Relaxed surfaces of InZr2Se4 (P2/m)

Miller indices refer to the conventional cell with roughly a = 6.5 Å, b = 3.8 Å, c = 8.2 Å, beta = 91.7°. A slab's termination, or an adsorbate's site, needn't be the most stable one. Unless it was free, the lattice is the bulk crystal's, which may come from another functional.

A (001) slab (4 In, 16 Se and 8 Zr atoms), relaxed in r2SCAN+rVV10:
28
Lattice="7.5048 0 0 3.7673 6.4907 0 0 0 31.012" pbc="T T F"
In 11.206 6.452 7.878
Se 1.789 1.03 9.897
Se 5.532 1.021 9.871
Se 3.66 4.272 9.871
Se 7.428 4.277 9.872
Zr 5.562 3.203 11.46
Zr 9.273 3.215 11.508
Zr 7.435 6.406 11.508
Zr 11.168 6.431 11.534
Se 3.665 2.11 13.083
Se 7.413 2.12 13.131
Se 5.555 5.347 13.131
Se 9.291 5.35 13.148
In 5.431 3.127 15.445
In 11.104 6.394 15.567
Se 1.598 0.92 17.929
Se 5.355 0.911 17.881
Se 3.476 4.174 17.881
Se 7.244 4.171 17.864
Zr 5.368 3.091 19.478
Zr 9.1 3.115 19.504
Zr 7.262 6.307 19.504
Zr 10.973 6.319 19.552
Se 3.474 2.001 21.115
Se 7.236 2.01 21.141
Se 5.371 5.25 21.141
Se 9.108 5.244 21.14
In 5.33 3.069 23.134

A (001) slab (2 In, 8 Se and 4 Zr atoms), relaxed in r2SCAN+rVV10 with the first 5 atoms held:
14
Lattice="3.7449 0 0 0 6.5036 0 0 0 28.6365" pbc="T T F"
In 0 0 13.13
Se 0 2.065 15.516
Se 1.872 5.306 15.506
Zr 1.872 3.144 17.133
Zr 0 6.396 17.133
Se 0 2.26 7.549
Se 1.872 5.493 7.523
Zr 0 0.074 9.082
Zr 1.872 3.343 9.131
Se 1.872 1.164 10.74
Se 0 4.422 10.752
Se 1.872 0.988 18.802
Se 0 4.215 18.781
In 0 6.264 20.805
